Relaxed crystal structures

WMoO6 (P21/m), relaxed in r2SCAN+U+rVV10:
{"group": "P2_1/m", "cell": {"a": 7.646, "b": 3.709, "c": 7.123, "beta": 103.72}, "sites": [["Mo", "2e", 0.0747, 0.25, 0.2107], ["W", "2e", 0.5742, 0.25, 0.2123], ["O", "2e", 0.1115, 0.25, 0.4505], ["O", "2e", 0.2978, 0.25, 0.175], ["O", "2e", 0.9704, 0.25, 0.8651], ["O", "2e", 0.6169, 0.25, 0.4559], ["O", "2e", 0.7967, 0.25, 0.173], ["O", "2e", 0.471, 0.25, 0.8647]]}

WTeO6 (R-3), relaxed in r2SCAN+U+rVV10:
{"group": "R-3", "cell": {"a": 5.001, "c": 13.123}, "sites": [["W", "3a", 0, 0, 0], ["Te", "3b", 0, 0, 0.5], ["O", "18f", 0.0518, 0.3338, 0.083]]}

V2W3O14 (R-3m), relaxed in r2SCAN+U+rVV10:
{"group": "R-3m", "cell": {"a": 7.267, "c": 17.011}, "sites": [["W", "9e", 0.5, 0, 0], ["V", "6c", 0, 0, 0.1818], ["O", "6c", 0, 0, 0.0891], ["O", "18h", 0.538, 0.462, 0.1094], ["O", "18h", 0.7871, 0.2129, 0.9823]]}

V2W3O14 (R-3m), relaxed in r2SCAN+U+rVV10:
{"group": "R-3m", "cell": {"a": 5.449, "c": 30.482}, "sites": [["V", "6c", 0, 0, 0.2053], ["W", "3a", 0, 0, 0], ["W", "6c", 0, 0, 0.4038], ["O", "6c", 0, 0, 0.153], ["O", "18h", 0.1609, 0.8391, 0.4405], ["O", "18h", 0.1664, 0.8336, 0.0353]]}

W2Re2O13 (C2), relaxed in r2SCAN+U+rVV10:
{"group": "C2", "cell": {"a": 9.63, "b": 5.352, "c": 10.036, "beta": 108.62}, "sites": [["W", "4c", 0.1965, 0.046, 0.1156], ["Re", "4c", 0.5659, 0.1133, 0.3243], ["O", "2a", 0, 0.0122, 0], ["O", "4c", 0.2584, 0.2756, 0.0203], ["O", "4c", 0.1621, 0.2279, 0.2433], ["O", "4c", 0.1698, 0.7173, 0.2174], ["O", "4c", 0.4031, 0.9475, 0.2274], ["O", "4c", 0.6607, -0.0195, 0.4807], ["O", "4c", 0.4968, 0.3814, 0.3644]]}

W2Tc2O13 (C2), relaxed in r2SCAN+U+rVV10:
{"group": "C2", "cell": {"a": 9.595, "b": 5.426, "c": 10.057, "beta": 108.77}, "sites": [["W", "4c", 0.1975, 0.046, 0.1142], ["Tc", "4c", 0.5647, 0.1298, 0.3252], ["O", "2a", 0, 0.0048, 0], ["O", "4c", 0.2547, 0.271, 0.0148], ["O", "4c", 0.166, 0.2246, 0.2426], ["O", "4c", 0.1714, 0.7219, 0.221], ["O", "4c", 0.4063, 0.9581, 0.2274], ["O", "4c", 0.6596, 0.9954, 0.4778], ["O", "4c", 0.4952, 0.3911, 0.3639]]}

WTeO6 (Pn-3), relaxed in r2SCAN+U+rVV10:
{"group": "Pn-3", "origin": 2, "cell": {"a": 7.329}, "sites": [["W", "4b", 0, 0, 0], ["Te", "4c", 0.5, 0.5, 0.5], ["O", "24h", 0.25, 0.0506, 0.9566]]}

W3Re2O16 (C2), relaxed in r2SCAN+U+rVV10:
{"group": "C2", "cell": {"a": 9.421, "b": 5.411, "c": 11.677, "beta": 91.26}, "sites": [["W", "2a", 0, 0.039, 0], ["W", "4c", 0.3227, 0.0469, 0.1838], ["Re", "4c", 0.6373, 0.1326, 0.3567], ["O", "4c", 0.1443, -0.0125, 0.1165], ["O", "4c", 0.3964, 0.2484, 0.0797], ["O", "4c", 0.3975, 0.7487, 0.0795], ["O", "4c", 0.2698, 0.254, 0.2862], ["O", "4c", 0.2918, 0.7446, 0.2899], ["O", "4c", 0.5174, 0.9872, 0.2567], ["O", "4c", 0.6657, 0.9753, 0.481], ["O", "4c", 0.5488, 0.391, 0.3918]]}

W5Re2O22 (C2), relaxed in r2SCAN+U+rVV10:
{"group": "C2", "cell": {"a": 9.295, "b": 5.419, "c": 16.343, "beta": 102.1}, "sites": [["W", "2a", 0, 0.039, 0], ["W", "4c", 0.3733, 0.0433, 0.1331], ["W", "4c", 0.7441, 0.056, 0.2686], ["Re", "4c", 0.1045, 0.1409, 0.3949], ["O", "4c", 0.2054, 0.997, 0.0483], ["O", "4c", 0.467, 0.2492, 0.0761], ["O", "4c", 0.4662, 0.7501, 0.077], ["O", "4c", 0.5492, 0.994, 0.2208], ["O", "4c", 0.7919, 0.2572, 0.1912], ["O", "4c", 0.794, 0.7592, 0.1909], ["O", "4c", 0.7188, 0.2653, 0.3434], ["O", "4c", 0.7456, 0.7557, 0.3468], ["O", "4c", 0.9607, 0.9996, 0.3199], ["O", "4c", 0.1616, 0.9812, 0.4854], ["O", "4c", 0.0225, 0.3975, 0.4209]]}

W5Re2O22 (P-1), relaxed in r2SCAN+U+rVV10:
{"group": "P-1", "cell": {"a": 5.253, "b": 5.316, "c": 16.036, "alpha": 92.03, "beta": 97.89, "gamma": 117.27}, "sites": [["W", "1a", 0, 0, 0], ["W", "2i", 0.7386, 0.3989, 0.1312], ["W", "2i", 0.4671, 0.8015, 0.2719], ["Re", "2i", 0.1708, 0.2347, 0.3953], ["O", "2i", 0.4061, 0.1844, 0.0505], ["O", "2i", 0.9252, 0.6749, 0.0615], ["O", "2i", 0.918, 0.1723, 0.0878], ["O", "2i", 0.0934, 0.575, 0.2172], ["O", "2i", 0.5817, 0.09, 0.2054], ["O", "2i", 0.5909, 0.5897, 0.1833], ["O", "2i", 0.3936, 0.964, 0.3537], ["O", "2i", 0.4365, 0.4675, 0.3377], ["O", "2i", 0.883, 0.9323, 0.3287], ["O", "2i", 0.3041, 0.1794, 0.4917], ["O", "2i", -0.0009, 0.4244, 0.4164]]}

W5Re2O22 (Cmc21), relaxed in r2SCAN+U+rVV10:
{"group": "Cmc2_1", "cell": {"a": 3.737, "b": 78.689, "c": 5.332}, "sites": [["W", "4a", 0, 0.0166, 0.039], ["W", "4a", 0, 0.0516, 0.539], ["W", "4a", 0, 0.0848, 0.0389], ["W", "4a", 0, 0.1198, 0.5391], ["W", "4a", 0, 0.1532, 0.04], ["Re", "4a", 0, 0.1886, 0.5356], ["Re", "4a", 0, 0.2234, 0.0668], ["O", "4a", 0, 0.5173, -0.0127], ["O", "4a", 0, 0.5509, 0.4873], ["O", "4a", 0, 0.5855, -0.0127], ["O", "4a", 0, 0.6192, 0.4868], ["O", "4a", 0, 0.654, -0.0102], ["O", "4a", 0, 0.6871, 0.5179], ["O", "4a", 0, 0.7191, 0.0431], ["O", "4a", 0, 0.0031, 0.7056], ["O", "4a", 0, 0.0308, 0.2982], ["O", "4a", 0, 0.0374, 0.7983], ["O", "4a", 0, 0.0651, 0.2061], ["O", "4a", 0, 0.0712, 0.7059], ["O", "4a", 0, 0.0991, 0.2972], ["O", "4a", 0, 0.1055, 0.7967], ["O", "4a", 0, 0.1335, 0.2067], ["O", "4a", 0, 0.1393, 0.7097], ["O", "4a", 0, 0.1674, 0.3002], ["O", "4a", 0, 0.1732, 0.7856], ["O", "4a", 0, 0.1998, 0.2354], ["O", "4a", 0, 0.2066, 0.7241], ["O", "4a", 0, 0.2332, 0.3462], ["O", "4a", 0, 0.2398, 0.8627]]}
